Relaxed point defects in MgSnO3 (R-3)

Each is one defect in a periodic cell, named by the atoms that it adds and removes. Nearby atoms may have rearranged, and its site needn't be the most stable one. Unless it was free, the lattice is the bulk crystal's, which may come from another functional.

Pd in place of one Sn atom (Mg16O48PdSn15, charge +4, atomic moments summing to 3.5 μB), loosely relaxed in r2SCAN:
80
Lattice="-5.2654 -9.12 0 -10.5309 0 0 -5.2654 -3.04 -9.4013" pbc="T T T"
Sn -15.795 -9.121 -9.106
Sn -10.547 -9.12 -9.131
Sn -13.161 -4.554 -9.13
Sn -7.892 -4.574 -9.131
O -9.718 -4.727 -8.255
O -14.748 -10.633 -8.236
O -9.481 -10.606 -8.241
O -17.63 -9.275 -8.237
O -12.355 -9.299 -8.228
O -15.011 -7.454 -8.233
O -9.765 -7.462 -8.249
O -12.108 -6.052 -8.248
O -6.833 -6.053 -8.232
O -14.979 -4.727 -8.243
O -12.404 -2.895 -8.23
O -7.136 -2.909 -8.24
Mg -5.266 -3.04 -7.459
Mg -13.156 -7.612 -7.386
Mg -7.892 -7.589 -7.387
Mg -10.542 -3.042 -7.382
Mg -18.407 -10.616 -6.744
Mg -13.195 -10.635 -6.742
Mg -15.788 -6.111 -6.745
Mg -10.538 -6.078 -6.739
O -16.556 -10.792 -5.851
O -11.28 -10.8 -5.862
O -13.969 -8.94 -5.85
O -16.867 -7.624 -5.852
O -11.615 -7.588 -5.855
O -8.684 -6.263 -5.858
O -11.299 -4.386 -5.853
O -6.063 -4.37 -5.859
O -14.247 -3.067 -5.863
O -8.724 -9.012 -5.81
O -13.971 -6.179 -5.809
O -8.899 -3.048 -5.812
Sn -15.798 -9.116 -4.973
Sn -10.571 -9.076 -4.986
Sn -7.917 -4.614 -4.99
Sn -13.107 -4.544 -4.984
Pd -5.262 -3.041 -4.611
Sn -13.181 -7.593 -4.405
Sn -7.891 -7.616 -4.404
Sn -10.518 -3.025 -4.403
O -4.327 -4.451 -3.63
O -6.948 -3.138 -3.637
O -4.513 -1.527 -3.629
O -12.089 -9.105 -3.541
O -6.845 -9.113 -3.53
O -9.722 -7.812 -3.522
O -15 -7.748 -3.529
O -12.433 -5.911 -3.519
O -7.131 -5.91 -3.54
O -9.428 -4.51 -3.521
O -12.371 -3.215 -3.538
O -9.745 -1.366 -3.53
Mg -10.528 -6.077 -2.673
Mg -5.301 -6.095 -2.653
Mg -7.898 -1.475 -2.65
Mg -2.598 -1.541 -2.65
Mg -15.797 -9.12 -2.018
Mg -10.552 -9.051 -1.965
Mg -13.092 -4.571 -1.964
Mg -7.949 -4.618 -1.959
O -13.928 -9.253 -1.154
O -8.68 -9.293 -1.181
O -11.365 -7.407 -1.153
O -6.088 -7.438 -1.152
O -14.238 -6.077 -1.181
O -8.97 -6.141 -1.152
O -11.262 -4.701 -1.154
O -6.058 -4.685 -1.192
O -8.677 -2.872 -1.179
O -3.448 -2.906 -1.194
O -11.581 -1.554 -1.158
O -6.294 -1.533 -1.198
Sn -13.181 -7.582 -0.273
Sn -7.911 -7.625 -0.274
Sn -10.507 -3.036 -0.276
Sn -5.266 -3.042 -0.283

Pd in place of one Sn atom (Mg16O48PdSn15, charge -4), loosely relaxed in r2SCAN:
80
Lattice="-5.2654 -9.12 0 -10.5309 0 0 -5.2654 -3.04 -9.4013" pbc="T T T"
Sn -15.803 -9.118 -9.142
Sn -10.537 -9.101 -9.113
Sn -7.899 -4.566 -9.083
Sn -13.175 -4.533 -9.054
O -12.399 -9.255 -8.279
O -17.621 -9.248 -8.258
O -15.013 -7.472 -8.251
O -9.758 -7.41 -8.327
O -12.1 -6.08 -8.305
O -6.84 -6.113 -8.283
O -9.752 -4.718 -8.296
O -12.37 -2.831 -8.25
O -14.766 -10.616 -8.241
O -9.483 -10.595 -8.247
O -15.006 -4.728 -8.231
O -7.137 -2.893 -8.228
Mg -13.141 -7.586 -7.378
Mg -7.936 -7.581 -7.389
Mg -10.543 -3.061 -7.378
Mg -5.281 -3.044 -7.06
Mg -10.545 -6.075 -6.805
Mg -18.412 -10.616 -6.744
Mg -13.193 -10.633 -6.73
Mg -15.802 -6.114 -6.739
O -11.397 -10.691 -6.003
O -6.137 -4.535 -6.032
O -14.099 -3.025 -6.048
O -16.549 -10.764 -5.875
O -13.985 -8.948 -5.881
O -8.716 -8.929 -5.92
O -16.849 -7.655 -5.883
O -11.552 -7.655 -5.896
O -13.922 -6.227 -5.906
O -8.667 -6.2 -5.9
O -11.41 -4.398 -5.895
O -8.97 -3.083 -5.897
Sn -10.537 -9.269 -4.971
Sn -15.783 -9.123 -4.957
Sn -13.337 -4.454 -4.96
Sn -7.783 -4.534 -4.985
Sn -7.952 -7.608 -4.466
Sn -13.117 -7.544 -4.465
Sn -10.527 -3.106 -4.468
O -9.76 -7.682 -3.58
O -12.327 -5.931 -3.569
O -9.555 -4.628 -3.586
O -9.458 -10.194 -3.506
O -12.132 -9.058 -3.532
O -6.814 -9.058 -3.537
O -14.955 -7.773 -3.548
O -7.134 -6.003 -3.543
O -4.101 -4.713 -3.47
O -12.318 -3.177 -3.532
O -9.774 -1.404 -3.546
O -7.429 -3.307 -3.439
Pd -5.473 -2.696 -3.318
Mg -10.552 -6.086 -2.701
Mg -5.272 -6.063 -2.708
Mg -7.891 -1.515 -2.665
Mg -2.537 -1.522 -2.651
Mg -10.483 -9.076 -2.08
Mg -13.155 -4.595 -2.085
Mg -7.979 -4.596 -2.053
Mg -15.79 -9.097 -2.037
O -11.35 -7.417 -1.169
O -8.966 -6.128 -1.162
O -11.285 -4.695 -1.171
O -13.991 -9.253 -1.143
O -8.661 -9.246 -1.115
O -6.064 -7.464 -1.148
O -14.206 -6.105 -1.144
O -6.12 -4.804 -1.148
O -8.713 -2.877 -1.117
O -3.296 -2.89 -1.125
O -11.555 -1.496 -1.143
O -6.388 -1.319 -1.033
Sn -5.285 -3.002 -0.572
Sn -13.18 -7.607 -0.276
Sn -7.881 -7.603 -0.258
Sn -10.535 -3.023 -0.273

Pd in place of one Sn atom (Mg16O48PdSn15, charge -3, atomic moments summing to 1 μB), loosely relaxed in r2SCAN:
80
Lattice="-5.2654 -9.12 0 -10.5309 0 0 -5.2654 -3.04 -9.4013" pbc="T T T"
Sn -15.802 -9.116 -9.148
Sn -10.536 -9.117 -9.11
Sn -7.893 -4.551 -9.086
Sn -13.177 -4.539 -9.094
O -9.472 -10.606 -8.256
O -17.618 -9.259 -8.26
O -12.398 -9.24 -8.287
O -9.765 -7.43 -8.286
O -12.104 -6.059 -8.282
O -6.854 -6.109 -8.291
O -9.745 -4.718 -8.274
O -12.345 -2.862 -8.298
O -14.764 -10.611 -8.244
O -15.019 -7.469 -8.25
O -14.998 -4.728 -8.243
O -7.135 -2.882 -8.232
Mg -13.152 -7.581 -7.371
Mg -7.923 -7.584 -7.378
Mg -10.539 -3.051 -7.371
Mg -5.276 -3.04 -7.06
Mg -18.406 -10.621 -6.75
Mg -13.189 -10.627 -6.731
Mg -15.803 -6.105 -6.737
Mg -10.542 -6.068 -6.745
O -14.089 -3.033 -6.05
O -11.387 -10.674 -6.011
O -6.141 -4.525 -6.033
O -16.553 -10.765 -5.876
O -13.986 -8.947 -5.872
O -8.698 -8.926 -5.918
O -16.848 -7.643 -5.876
O -11.562 -7.643 -5.88
O -13.933 -6.229 -5.88
O -8.665 -6.194 -5.888
O -11.405 -4.4 -5.88
O -8.975 -3.071 -5.891
Sn -10.517 -9.248 -5
Sn -15.793 -9.117 -4.959
Sn -13.323 -4.463 -4.971
Sn -7.79 -4.52 -4.99
Sn -13.116 -7.576 -4.456
Sn -7.947 -7.59 -4.458
Sn -10.538 -3.098 -4.462
O -9.765 -7.686 -3.584
O -12.376 -5.934 -3.555
O -9.551 -4.612 -3.582
O -9.498 -10.218 -3.514
O -12.116 -9.117 -3.542
O -6.82 -9.046 -3.533
O -14.947 -7.772 -3.539
O -7.128 -5.979 -3.537
O -4.137 -4.644 -3.463
O -12.336 -3.18 -3.527
O -9.794 -1.399 -3.544
O -7.386 -3.286 -3.447
Pd -5.363 -2.843 -3.422
Mg -10.564 -6.076 -2.707
Mg -5.27 -6.068 -2.7
Mg -7.943 -1.525 -2.674
Mg -2.552 -1.504 -2.66
Mg -10.481 -9.07 -2.081
Mg -13.16 -4.575 -2.069
Mg -7.969 -4.586 -2.057
Mg -15.795 -9.096 -2.031
O -13.964 -9.259 -1.161
O -11.353 -7.422 -1.181
O -6.067 -7.445 -1.154
O -8.965 -6.12 -1.167
O -11.295 -4.692 -1.171
O -8.664 -9.244 -1.12
O -14.213 -6.095 -1.148
O -6.089 -4.751 -1.144
O -8.719 -2.879 -1.128
O -3.364 -2.877 -1.126
O -11.571 -1.505 -1.15
O -6.348 -1.451 -1.137
Sn -5.27 -3.029 -0.405
Sn -13.178 -7.598 -0.283
Sn -7.887 -7.597 -0.26
Sn -10.538 -3.023 -0.27

Pd in place of one Sn atom (Mg16O48PdSn15, charge -1, atomic moments summing to 1 μB), relaxed in r2SCAN:
80
Lattice="-5.2654 -9.12 0 -10.5309 0 0 -5.2654 -3.04 -9.4013" pbc="T T T"
Sn -15.794 -9.123 -9.132
Sn -10.528 -9.119 -9.134
Sn -13.166 -4.555 -9.121
Sn -7.896 -4.56 -9.126
O -9.474 -10.612 -8.257
O -12.355 -2.886 -8.288
O -14.744 -10.625 -8.243
O -17.62 -9.272 -8.249
O -12.35 -9.285 -8.234
O -15.022 -7.468 -8.233
O -9.755 -7.456 -8.242
O -12.109 -6.061 -8.239
O -6.845 -6.057 -8.228
O -14.992 -4.727 -8.241
O -9.722 -4.724 -8.244
O -7.116 -2.905 -8.234
Mg -13.153 -7.604 -7.364
Mg -7.899 -7.592 -7.366
Mg -10.529 -3.053 -7.367
Mg -5.23 -3.042 -7.31
Mg -18.397 -10.619 -6.751
Mg -13.172 -10.656 -6.721
Mg -15.779 -6.089 -6.719
Mg -10.522 -6.08 -6.711
O -14.099 -3.071 -6.025
O -16.549 -10.778 -5.874
O -11.323 -10.792 -5.869
O -13.967 -8.966 -5.858
O -8.705 -8.953 -5.871
O -16.84 -7.629 -5.863
O -11.561 -7.646 -5.852
O -13.922 -6.235 -5.869
O -8.646 -6.199 -5.851
O -11.348 -4.409 -5.861
O -8.955 -3.075 -5.873
O -6.038 -4.423 -5.841
Sn -10.523 -9.172 -4.952
Sn -15.791 -9.126 -4.965
Sn -13.207 -4.523 -4.985
Sn -7.858 -4.529 -4.929
Pd -5.254 -3.034 -4.512
Sn -13.151 -7.591 -4.432
Sn -7.904 -7.598 -4.434
Sn -10.529 -3.061 -4.436
O -12.12 -9.094 -3.526
O -6.851 -9.102 -3.543
O -14.985 -7.757 -3.543
O -9.721 -7.778 -3.533
O -7.129 -5.964 -3.518
O -12.398 -5.932 -3.541
O -9.518 -4.577 -3.543
O -4.198 -4.529 -3.546
O -12.346 -3.192 -3.54
O -7.218 -3.226 -3.489
O -9.77 -1.385 -3.538
O -4.487 -1.39 -3.543
Mg -10.545 -6.093 -2.677
Mg -5.266 -6.041 -2.701
Mg -7.888 -1.541 -2.688
Mg -2.652 -1.54 -2.694
Mg -13.173 -4.549 -2.056
Mg -15.802 -9.121 -2.031
Mg -10.537 -9.138 -2.032
Mg -7.908 -4.546 -2.032
O -13.944 -9.262 -1.163
O -8.674 -9.261 -1.156
O -11.337 -7.435 -1.172
O -6.074 -7.445 -1.157
O -14.214 -6.094 -1.171
O -8.948 -6.101 -1.152
O -11.311 -4.701 -1.151
O -11.586 -1.541 -1.156
O -6.324 -1.541 -1.154
O -6.044 -4.709 -1.15
O -8.717 -2.882 -1.134
O -3.434 -2.881 -1.15
Sn -13.164 -7.598 -0.289
Sn -7.894 -7.603 -0.267
Sn -10.537 -3.041 -0.263
Sn -5.268 -3.041 -0.283

Pd in place of one Sn atom (Mg16O48PdSn15, charge +1, atomic moments summing to 0.9 μB), loosely relaxed in r2SCAN:
80
Lattice="-5.2654 -9.12 0 -10.5309 0 0 -5.2654 -3.04 -9.4013" pbc="T T T"
Sn -15.796 -9.119 -9.126
Sn -10.539 -9.116 -9.144
Sn -13.157 -4.555 -9.143
Sn -7.897 -4.571 -9.142
O -9.485 -10.61 -8.251
O -9.762 -7.458 -8.252
O -12.111 -6.058 -8.254
O -9.723 -4.724 -8.254
O -14.75 -10.631 -8.249
O -17.627 -9.271 -8.249
O -12.352 -9.297 -8.235
O -15.01 -7.457 -8.249
O -6.834 -6.051 -8.235
O -14.978 -4.722 -8.25
O -12.406 -2.894 -8.236
O -7.133 -2.91 -8.248
Mg -13.152 -7.607 -7.384
Mg -7.899 -7.589 -7.385
Mg -10.54 -3.048 -7.385
Mg -5.264 -3.04 -7.428
Mg -18.418 -10.608 -6.75
Mg -13.196 -10.647 -6.747
Mg -15.773 -6.104 -6.75
Mg -10.532 -6.079 -6.742
O -16.565 -10.786 -5.868
O -11.308 -10.812 -5.865
O -13.97 -8.955 -5.867
O -8.721 -8.971 -5.853
O -16.853 -7.621 -5.868
O -11.583 -7.623 -5.858
O -13.935 -6.203 -5.856
O -8.668 -6.221 -5.858
O -11.341 -4.397 -5.857
O -6.04 -4.387 -5.862
O -8.934 -3.068 -5.854
O -14.238 -3.04 -5.865
Sn -15.797 -9.12 -4.979
Sn -10.544 -9.128 -4.968
Sn -7.885 -4.567 -4.968
Sn -13.164 -4.546 -4.966
Pd -5.26 -3.038 -4.575
Sn -13.171 -7.596 -4.432
Sn -7.896 -7.61 -4.431
Sn -10.524 -3.033 -4.431
O -14.996 -7.751 -3.55
O -4.295 -4.485 -3.608
O -6.994 -3.156 -3.611
O -4.5 -1.482 -3.604
O -12.103 -9.093 -3.544
O -6.85 -9.112 -3.549
O -9.72 -7.798 -3.53
O -12.424 -5.924 -3.529
O -7.136 -5.935 -3.545
O -9.446 -4.518 -3.531
O -12.351 -3.211 -3.542
O -9.746 -1.375 -3.549
Mg -10.531 -6.08 -2.672
Mg -5.286 -6.069 -2.688
Mg -7.878 -1.507 -2.687
Mg -2.628 -1.545 -2.683
Mg -15.797 -9.12 -2.035
Mg -10.55 -9.092 -1.999
Mg -13.134 -4.556 -2.001
Mg -7.91 -4.59 -2.001
O -13.932 -9.256 -1.169
O -8.678 -9.279 -1.184
O -11.352 -7.425 -1.162
O -6.082 -7.439 -1.168
O -14.227 -6.086 -1.184
O -8.956 -6.118 -1.163
O -11.285 -4.699 -1.164
O -6.049 -4.696 -1.178
O -8.688 -2.877 -1.186
O -3.439 -2.891 -1.177
O -11.578 -1.546 -1.166
O -6.307 -1.534 -1.18
Sn -13.175 -7.589 -0.282
Sn -7.903 -7.616 -0.281
Sn -10.516 -3.037 -0.283
Sn -5.265 -3.041 -0.289

Pd in place of one Sn atom (Mg16O48PdSn15, charge +3, atomic moments summing to 2.6 μB), loosely relaxed in r2SCAN:
80
Lattice="-5.2654 -9.12 0 -10.5309 0 0 -5.2654 -3.04 -9.4013" pbc="T T T"
Sn -15.799 -9.121 -9.107
Sn -10.537 -9.122 -9.133
Sn -13.164 -4.555 -9.131
Sn -7.897 -4.568 -9.128
O -14.749 -10.632 -8.237
O -9.481 -10.611 -8.242
O -17.631 -9.274 -8.235
O -12.35 -9.299 -8.233
O -15.012 -7.456 -8.236
O -9.769 -7.464 -8.245
O -12.114 -6.052 -8.244
O -6.837 -6.051 -8.231
O -14.981 -4.728 -8.24
O -9.718 -4.726 -8.248
O -12.403 -2.899 -8.234
O -7.134 -2.907 -8.238
Mg -5.263 -3.041 -7.462
Mg -13.155 -7.615 -7.392
Mg -7.893 -7.59 -7.392
Mg -10.541 -3.043 -7.388
Mg -18.405 -10.612 -6.753
Mg -15.787 -6.111 -6.753
Mg -13.196 -10.635 -6.75
Mg -10.535 -6.075 -6.744
O -16.557 -10.791 -5.852
O -11.284 -10.802 -5.861
O -13.966 -8.942 -5.853
O -16.866 -7.621 -5.852
O -11.612 -7.59 -5.853
O -8.682 -6.259 -5.854
O -6.06 -4.373 -5.859
O -14.245 -3.064 -5.864
O -8.725 -9.009 -5.812
O -13.966 -6.18 -5.815
O -11.303 -4.387 -5.85
O -8.9 -3.051 -5.818
Sn -15.796 -9.117 -4.976
Sn -10.569 -9.079 -4.983
Sn -7.917 -4.608 -4.986
Sn -13.112 -4.544 -4.978
Pd -5.261 -3.042 -4.604
Sn -13.18 -7.595 -4.406
Sn -7.891 -7.613 -4.409
Sn -10.518 -3.022 -4.408
O -4.316 -4.458 -3.627
O -6.952 -3.146 -3.632
O -4.514 -1.52 -3.627
O -12.09 -9.108 -3.538
O -6.847 -9.114 -3.535
O -9.722 -7.81 -3.522
O -15.001 -7.749 -3.535
O -12.432 -5.913 -3.52
O -7.13 -5.911 -3.538
O -9.432 -4.51 -3.521
O -12.37 -3.211 -3.537
O -9.744 -1.366 -3.533
Mg -10.531 -6.079 -2.662
Mg -5.293 -6.09 -2.654
Mg -7.9 -1.481 -2.645
Mg -2.604 -1.539 -2.647
Mg -15.796 -9.119 -2.018
Mg -10.551 -9.052 -1.957
Mg -13.098 -4.574 -1.959
Mg -7.947 -4.614 -1.956
O -13.928 -9.254 -1.156
O -8.678 -9.292 -1.179
O -11.365 -7.408 -1.156
O -6.09 -7.437 -1.158
O -14.237 -6.081 -1.18
O -8.968 -6.138 -1.154
O -11.265 -4.699 -1.154
O -6.057 -4.681 -1.192
O -8.678 -2.873 -1.178
O -3.449 -2.905 -1.194
O -11.582 -1.552 -1.155
O -6.291 -1.536 -1.196
Sn -13.179 -7.582 -0.275
Sn -7.911 -7.623 -0.274
Sn -10.51 -3.039 -0.274
Sn -5.265 -3.04 -0.27

N in place of one O atom (Mg16NO47Sn16, charge +1, atomic moments summing to 1.5 μB), loosely relaxed in r2SCAN:
80
Lattice="-5.2654 -9.12 0 -10.5309 0 0 -5.2654 -3.04 -9.4013" pbc="T T T"
Sn -15.807 -9.128 -9.137
Sn -10.536 -9.124 -9.125
Sn -13.15 -4.581 -9.139
Sn -7.9 -4.581 -9.137
O -14.774 -10.653 -8.281
O -7.131 -2.91 -8.261
O -9.515 -10.628 -8.199
O -17.629 -9.291 -8.238
O -12.366 -9.298 -8.239
O -15.022 -7.476 -8.249
O -9.757 -7.471 -8.231
O -12.105 -6.074 -8.24
O -6.833 -6.06 -8.235
O -14.966 -4.763 -8.249
O -9.721 -4.731 -8.245
O -12.419 -2.911 -8.228
Mg -5.258 -3.13 -7.472
Mg -13.162 -7.603 -7.381
Mg -7.89 -7.6 -7.374
Mg -10.561 -3.065 -7.386
Mg -13.321 -10.654 -6.829
Mg -18.428 -10.63 -6.723
Mg -15.783 -6.09 -6.743
Mg -10.518 -6.079 -6.737
O -16.57 -10.78 -5.864
N -11.433 -10.675 -5.87
O -13.972 -8.961 -5.872
O -16.829 -7.606 -5.858
O -13.932 -6.221 -5.867
O -8.653 -6.211 -5.858
O -11.344 -4.402 -5.87
O -6.058 -4.325 -5.868
O -8.975 -3.068 -5.883
O -8.678 -8.945 -5.842
O -11.567 -7.619 -5.849
O -14.258 -3.034 -5.844
Sn -15.795 -9.122 -4.971
Sn -13.15 -4.572 -4.979
Sn -7.898 -4.535 -4.989
Sn -10.456 -9.03 -4.894
Sn -13.162 -7.606 -4.432
Sn -7.85 -7.563 -4.421
Sn -10.535 -3.036 -4.433
Sn -5.2 -3.083 -4.343
O -12.362 -3.206 -3.552
O -7.071 -3.137 -3.594
O -12.092 -9.105 -3.542
O -6.835 -9.085 -3.534
O -14.975 -7.77 -3.538
O -9.669 -7.732 -3.499
O -12.381 -5.946 -3.548
O -7.095 -5.89 -3.549
O -4.186 -4.581 -3.52
O -9.459 -4.522 -3.544
O -9.755 -1.379 -3.545
O -4.475 -1.377 -3.523
Mg -10.527 -6.065 -2.669
Mg -5.254 -6.104 -2.653
Mg -7.904 -1.508 -2.666
Mg -2.607 -1.518 -2.666
Mg -15.79 -9.128 -2.028
Mg -10.525 -9.128 -1.983
Mg -13.155 -4.578 -2.015
Mg -7.9 -4.571 -2.02
O -13.939 -9.269 -1.151
O -8.663 -9.281 -1.171
O -11.35 -7.447 -1.161
O -6.07 -7.446 -1.163
O -8.948 -6.105 -1.164
O -11.3 -4.711 -1.17
O -6.036 -4.707 -1.166
O -8.698 -2.887 -1.176
O -3.438 -2.897 -1.165
O -11.575 -1.552 -1.163
O -6.31 -1.553 -1.161
O -14.218 -6.116 -1.144
Sn -13.169 -7.612 -0.26
Sn -7.9 -7.615 -0.303
Sn -10.524 -3.057 -0.285
Sn -5.258 -3.054 -0.267

N in place of one O atom (Mg16NO47Sn16, charge +3), loosely relaxed in r2SCAN:
80
Lattice="-5.2654 -9.12 0 -10.5309 0 0 -5.2654 -3.04 -9.4013" pbc="T T T"
Sn -10.479 -9.046 -9.205
Sn -7.926 -4.65 -9.158
Sn -15.758 -9.095 -9.109
Sn -13.197 -4.576 -9.134
O -14.733 -10.637 -8.273
O -17.655 -9.338 -8.288
O -9.752 -4.707 -8.258
O -7.209 -2.947 -8.281
O -14.986 -7.464 -8.222
O -9.748 -7.44 -8.249
O -12.127 -6.059 -8.247
O -6.835 -6.09 -8.24
O -15 -4.764 -8.244
O -12.526 -2.861 -8.219
O -12.016 -9.4 -7.751
O -9.998 -10.469 -7.693
Mg -7.885 -7.615 -7.365
Mg -5.39 -3.253 -7.413
Mg -10.597 -3.057 -7.371
Mg -13.169 -7.501 -7.25
Mg -13.4 -10.703 -6.773
N -11.143 -10.15 -6.839
Mg -15.806 -6.105 -6.721
Mg -10.507 -6.028 -6.728
Mg -18.425 -10.653 -6.636
O -16.554 -10.777 -5.865
O -13.955 -8.97 -5.856
O -8.629 -8.931 -5.858
O -16.816 -7.617 -5.852
O -8.651 -6.219 -5.865
O -11.358 -4.374 -5.874
O -8.981 -3.084 -5.856
O -11.6 -7.463 -5.803
O -13.983 -6.216 -5.816
O -6.103 -4.315 -5.848
O -14.293 -3.079 -5.824
Sn -15.786 -9.123 -4.956
Sn -10.483 -8.973 -5.048
Sn -13.145 -4.585 -4.967
Sn -7.928 -4.561 -4.965
Sn -13.171 -7.595 -4.391
Sn -7.852 -7.582 -4.428
Sn -10.542 -3.037 -4.412
Sn -5.206 -3.164 -4.31
O -4.54 -1.376 -3.697
O -12.085 -9.142 -3.631
O -7.075 -3.153 -3.588
O -6.83 -9.081 -3.51
O -14.979 -7.789 -3.499
O -9.681 -7.753 -3.542
O -12.395 -5.946 -3.492
O -7.109 -5.909 -3.531
O -4.183 -4.628 -3.472
O -9.471 -4.532 -3.52
O -12.377 -3.211 -3.547
O -9.759 -1.384 -3.532
Mg -10.514 -6.081 -2.699
Mg -5.281 -6.139 -2.704
Mg -7.905 -1.523 -2.697
Mg -2.624 -1.526 -2.718
Mg -10.523 -9.166 -2.125
Mg -15.803 -9.153 -2.028
Mg -13.137 -4.575 -2.018
Mg -7.908 -4.556 -2.021
O -8.706 -9.364 -1.243
O -11.2 -7.465 -1.202
O -11.274 -4.741 -1.153
O -8.709 -2.866 -1.178
O -3.486 -2.919 -1.194
O -11.597 -1.568 -1.16
O -6.348 -1.507 -1.171
O -13.968 -9.224 -1.121
O -6.072 -7.437 -1.052
O -14.187 -6.189 -1.106
O -8.839 -6.094 -1.058
O -6.053 -4.701 -1.145
Sn -7.953 -7.755 -0.369
Sn -12.985 -7.638 -0.387
Sn -10.527 -3.059 -0.286
Sn -5.298 -3.001 -0.27

N in place of one O atom (Mg16NO47Sn16, charge +2, atomic moments summing to 0.7 μB), loosely relaxed in r2SCAN:
80
Lattice="-5.2654 -9.12 0 -10.5309 0 0 -5.2654 -3.04 -9.4013" pbc="T T T"
Sn -7.929 -4.588 -9.159
Sn -15.789 -9.113 -9.12
Sn -10.644 -9.044 -9.128
Sn -13.193 -4.576 -9.136
O -14.798 -10.658 -8.281
O -17.677 -9.333 -8.267
O -12.465 -9.248 -8.286
O -12.125 -6.048 -8.253
O -9.752 -4.714 -8.261
O -7.187 -2.926 -8.267
O -15.04 -7.464 -8.238
O -9.78 -7.459 -8.235
O -6.855 -6.058 -8.246
O -14.995 -4.778 -8.249
O -12.546 -2.856 -8.214
O -10.077 -10.481 -7.522
Mg -13.178 -7.573 -7.363
Mg -7.896 -7.604 -7.371
Mg -5.415 -3.311 -7.41
Mg -10.57 -3.047 -7.372
Mg -13.278 -10.641 -6.841
Mg -15.776 -6.126 -6.722
Mg -10.514 -6.053 -6.736
Mg -18.396 -10.645 -6.62
N -10.987 -10.473 -6.453
O -16.545 -10.779 -5.855
O -13.944 -8.975 -5.867
O -16.8 -7.617 -5.858
O -11.572 -7.557 -5.857
O -8.648 -6.21 -5.863
O -11.324 -4.384 -5.869
O -8.937 -3.046 -5.871
O -8.608 -8.92 -5.841
O -13.932 -6.226 -5.85
O -6.055 -4.377 -5.833
O -14.232 -3.096 -5.81
Sn -15.769 -9.119 -4.963
Sn -10.445 -9.009 -4.984
Sn -13.116 -4.599 -4.957
Sn -7.905 -4.544 -4.982
Sn -13.147 -7.611 -4.436
Sn -7.826 -7.568 -4.428
Sn -10.514 -3.026 -4.424
Sn -5.168 -3.153 -4.327
O -12.069 -9.131 -3.605
O -7.046 -3.13 -3.624
O -4.493 -1.395 -3.616
O -6.813 -9.082 -3.52
O -14.951 -7.776 -3.515
O -9.662 -7.747 -3.534
O -12.377 -5.965 -3.505
O -7.096 -5.899 -3.533
O -4.159 -4.628 -3.471
O -9.452 -4.518 -3.537
O -12.343 -3.216 -3.54
O -9.743 -1.372 -3.531
Mg -10.497 -6.073 -2.683
Mg -5.265 -6.133 -2.661
Mg -7.885 -1.518 -2.703
Mg -2.605 -1.52 -2.699
Mg -10.505 -9.149 -2.075
Mg -15.806 -9.138 -2.028
Mg -13.163 -4.575 -2
Mg -7.916 -4.563 -2.024
O -8.674 -9.294 -1.211
O -11.264 -7.462 -1.207
O -8.954 -6.1 -1.172
O -6.044 -4.678 -1.189
O -8.715 -2.868 -1.182
O -3.474 -2.894 -1.182
O -11.593 -1.559 -1.165
O -6.347 -1.502 -1.166
O -13.98 -9.227 -1.111
O -6.056 -7.454 -1.093
O -11.318 -4.734 -1.15
O -14.257 -6.167 -1.021
Sn -13.035 -7.618 -0.368
Sn -7.94 -7.633 -0.317
Sn -10.544 -3.061 -0.291
Sn -5.295 -3.012 -0.279
